Relaxed surfaces of Ca2ZrS4 (Pnma)

Miller indices refer to the conventional cell with roughly a = 12.8 Å, b = 3.9 Å, c = 12.9 Å. A slab's termination, or an adsorbate's site, needn't be the most stable one. Unless it was free, the lattice is the bulk crystal's, which may come from another functional.

A (101) slab (16 Ca, 32 S and 8 Zr atoms), relaxed in r2SCAN+rVV10 with the first 30 atoms held:
56
Lattice="3.8013 0 0 0 18.147 0 0 0 33.1342" pbc="T T F"
Ca 0.95 2.867 11.89
Ca 2.851 6.367 12.173
S 0.95 0.06 12.336
S 0.95 12.112 12.737
Zr 0.95 9.738 13.411
S 2.851 3.884 13.597
Ca 2.851 13.801 13.783
S 0.95 7.227 14
Ca 2.851 17.612 14.579
S 0.95 15.613 14.675
S 2.851 9.98 15.204
S 0.95 1.379 15.685
Zr 2.851 3.167 15.959
Ca 2.851 7.095 15.997
S 0.95 4.842 16.552
S 2.851 13.305 16.582
Ca 0.95 11.052 17.137
Zr 0.95 14.98 17.175
S 2.851 16.768 17.45
S 0.95 8.167 17.931
S 2.851 2.534 18.459
Ca 0.95 0.535 18.555
S 2.851 10.92 19.134
Ca 0.95 4.346 19.351
S 0.95 14.263 19.537
Zr 2.851 8.409 19.723
S 2.851 6.035 20.397
S 2.851 18.087 20.799
Ca 0.95 11.78 20.962
Ca 2.851 15.28 21.245
S 2.851 4.429 7.326
Zr 0.95 6.026 8.186
S 2.851 7.75 8.2
Ca 0.95 2.257 8.277
S 0.95 17.597 8.831
S 2.851 11.799 9.139
Ca 0.95 9.935 9.516
S 2.851 2.114 10.103
Ca 0.95 13.485 10.185
S 0.95 5.334 10.438
Zr 2.851 17.604 10.558
S 2.851 15.238 11.237
S 2.851 9.159 11.708
S 0.95 8.988 21.426
S 0.95 2.909 21.897
Zr 0.95 0.543 22.576
S 2.851 12.813 22.696
Ca 2.851 4.662 22.949
S 0.95 16.033 23.031
Ca 2.851 8.212 23.618
S 0.95 6.348 23.995
S 2.851 0.55 24.303
S 0.95 10.397 24.934
Zr 2.851 12.121 24.948
Ca 2.851 15.89 24.857
S 0.95 13.718 25.808

A (101) slab (16 Ca, 32 S and 8 Zr atoms), relaxed in r2SCAN+rVV10:
56
Lattice="3.8013 0 0 0 18.147 0 0 0 33.7732" pbc="T T F"
S 2.851 0.118 7.524
Ca 2.851 15.601 8.347
S 0.95 3.219 8.497
Zr 0.95 0.853 9.044
S 2.851 13.08 9.255
Ca 2.851 4.699 9.651
S 0.95 16.478 9.921
S 0.95 6.726 10.333
Ca 2.851 8.677 10.71
S 2.851 1.069 10.96
S 0.95 10.592 11.349
Zr 2.851 12.479 11.526
Ca 2.851 16.34 11.915
S 0.95 14.075 12.307
S 2.851 4.387 12.402
Ca 0.95 2 12.852
Zr 0.95 6.02 12.982
S 2.851 7.802 13.302
S 0.95 17.38 13.779
S 2.851 11.77 14.145
Ca 0.95 9.841 14.298
S 2.851 1.994 14.899
Ca 0.95 13.545 15.091
S 0.95 5.369 15.327
Zr 2.851 17.628 15.568
S 2.851 15.255 16.18
S 2.851 9.172 16.54
Ca 0.95 2.84 16.702
Ca 2.851 6.395 17.071
S 0.95 0.062 17.233
S 0.95 12.127 17.593
Zr 0.95 9.754 18.205
S 2.851 3.865 18.446
Ca 2.851 13.837 18.682
S 0.95 7.241 18.875
Ca 2.851 17.54 19.476
S 0.95 15.612 19.628
S 2.851 10.002 19.994
S 0.95 1.433 20.471
Zr 2.851 3.214 20.791
Ca 2.851 7.235 20.921
S 0.95 4.847 21.371
S 2.851 13.307 21.466
Ca 0.95 11.042 21.858
Zr 0.95 14.903 22.247
S 2.851 16.79 22.424
S 0.95 8.166 22.813
Ca 0.95 0.558 23.063
S 2.851 2.509 23.44
S 2.851 10.903 23.852
Ca 0.95 4.536 24.122
S 0.95 14.302 24.518
Zr 2.851 8.382 24.729
S 2.851 6.016 25.276
Ca 0.95 11.781 25.426
S 0.95 9.117 26.249

A (001) slab (8 Ca, 16 S and 4 Zr atoms), relaxed in r2SCAN+rVV10:
28
Lattice="3.8013 0 0 0 12.7174 0 0 0 28.4214" pbc="T T F"
S 0.95 3.081 7.412
Zr 2.851 1.908 8.521
S 0.95 0.135 9.089
S 2.851 7.031 9.348
Ca 0.95 5.241 9.58
Ca 2.851 10.985 10.1
S 2.851 3.147 10.544
S 0.95 9.626 11.401
Ca 2.851 7.617 11.938
Ca 0.95 1.866 12.189
S 2.851 12.44 12.547
S 0.95 5.692 12.617
Zr 0.95 10.955 13.642
S 2.851 2.95 14.077
S 2.851 9.308 14.344
Zr 0.95 4.596 14.779
S 0.95 12.051 15.804
S 2.851 6.081 15.875
Ca 0.95 8.225 16.233
Ca 2.851 1.258 16.483
S 0.95 3.268 17.02
S 2.851 9.505 17.878
Ca 2.851 4.626 18.322
Ca 0.95 11.599 18.842
S 2.851 0.673 19.073
S 0.95 6.493 19.332
Zr 2.851 8.266 19.9
S 0.95 9.439 21.009

A (110) slab (24 Ca, 48 S and 12 Zr atoms), relaxed in r2SCAN+rVV10 with the first 32 atoms held:
84
Lattice="12.9454 0 0 0 13.2733 0 0 0 25.9152" pbc="T T F"
S 12.464 10.007 11.121
S 3.008 10.149 11.078
S 9.937 3.124 11.195
S 0.481 3.267 11.152
Zr 2.686 1.983 11.536
Ca 7.485 8.627 11.534
Ca 7.622 1.544 11.667
S 4.852 0.85 11.874
S 4.87 7.232 11.951
S 11.343 13.222 12.144
S 11.325 6.331 12.22
Ca 1.149 5.637 12.427
Zr 9.158 5.198 12.559
Ca 1.012 11.827 12.561
S 6.954 3.914 12.942
S 3.464 4.057 12.9
S 9.481 10.305 13.016
S 5.991 10.448 12.973
Ca 11.933 2.535 13.355
Zr 3.787 9.164 13.357
Ca 11.796 8.725 13.488
S 1.621 8.031 13.695
S 1.602 1.139 13.772
S 8.094 0.239 14.041
S 8.075 7.13 13.965
Ca 5.324 12.818 14.248
Ca 5.461 5.735 14.382
Zr 10.26 12.379 14.38
S 3.008 11.238 14.721
S 9.937 4.213 14.837
S 0.481 4.355 14.794
S 12.464 11.095 14.763
S 0.903 2.025 7.15
S 10.002 1.932 7.717
S 4.796 13.104 7.696
Ca 7.553 0.661 7.954
Zr 2.866 1.199 8.214
S 11.092 5.421 8.173
Ca 7.358 7.544 8.253
S 4.942 6.225 8.414
Ca 0.855 4.482 8.611
S 11.557 11.956 8.555
Zr 9.341 3.841 8.977
S 6.989 3.015 9.059
S 5.741 9.456 9.092
Ca 0.984 10.701 9.123
S 3.42 3.21 9.382
S 9.318 9.188 9.448
Ca 12.082 1.22 9.466
S 1.486 7.199 9.483
Ca 11.519 7.566 9.814
Zr 3.926 7.912 9.788
S 1.752 0.01 10.083
S 8.046 12.499 10.192
S 8.123 6.043 10.401
Ca 5.261 11.804 10.389
Zr 10.258 11.253 10.51
Ca 5.542 4.651 10.686
Ca 7.404 9.711 15.229
Zr 2.688 3.108 15.405
Ca 7.685 2.558 15.526
S 4.823 8.319 15.514
S 4.899 1.863 15.723
S 11.193 1.078 15.832
Zr 9.019 6.45 16.127
Ca 1.426 6.796 16.102
S 11.459 7.163 16.432
Ca 0.863 13.142 16.449
S 3.628 5.174 16.467
S 9.525 11.152 16.534
Ca 11.962 3.66 16.792
S 7.205 4.906 16.824
Zr 3.605 10.521 16.938
S 5.957 11.347 16.856
Ca 12.09 9.88 17.304
S 1.389 2.406 17.36
S 8.004 8.137 17.501
Ca 5.588 6.818 17.662
S 1.853 8.941 17.743
Zr 10.08 13.163 17.701
Ca 5.393 0.428 17.962
S 8.149 1.258 18.22
S 2.943 12.43 18.198
S 12.042 12.337 18.765

A (102) slab (16 Ca, 32 S and 8 Zr atoms), relaxed in r2SCAN+rVV10 with the first 24 atoms held:
56
Lattice="3.8013 0 0 0 28.5396 0 0 0 26.7342" pbc="T T F"
S 0.95 6.036 11.521
S 2.851 20.209 11.472
Ca 0.95 22.211 11.741
S 2.851 9.029 11.786
S 2.851 16.178 11.758
S 2.851 12.62 12.036
Zr 0.95 14.396 12.066
S 2.851 2.738 12.201
Ca 0.95 18.345 12.198
S 2.851 24.145 12.196
S 0.95 27.252 12.22
Ca 0.95 10.66 13.279
Ca 2.851 6.546 13.456
S 0.95 14.468 14.533
S 2.851 18.494 14.514
S 0.95 21.6 14.538
Ca 2.851 27.401 14.536
Zr 2.851 2.81 14.668
S 0.95 4.586 14.698
S 0.95 8.176 14.948
S 0.95 1.027 14.976
Ca 2.851 23.534 14.993
S 2.851 11.17 15.214
S 0.95 25.536 15.263
Ca 0.95 0.793 7.773
S 2.851 7.216 8.722
S 0.95 10.284 8.681
S 0.95 21.556 8.653
S 0.95 3.07 8.813
S 0.95 18.167 8.893
Ca 2.851 16.027 9.062
Zr 2.851 20.021 9.087
S 0.95 14.17 9.321
S 0.95 25.265 9.273
S 2.851 28.388 9.32
Ca 2.851 11.928 9.368
Ca 2.851 4.731 9.945
Zr 0.95 8.207 10.04
Zr 2.851 26.082 10.628
Ca 0.95 1.252 11.006
Ca 2.851 15.954 15.728
Zr 0.95 19.663 16.106
Zr 2.851 8.999 16.694
Ca 0.95 12.475 16.789
S 2.851 3.035 17.413
Ca 0.95 5.277 17.366
S 0.95 17.357 17.415
S 2.851 20.481 17.461
Zr 0.95 25.724 17.647
Ca 0.95 1.179 17.672
S 2.851 27.579 17.841
S 2.851 14.136 17.921
S 0.95 9.99 18.012
S 2.851 6.922 18.053
S 2.851 24.189 18.082
Ca 2.851 16.413 18.961
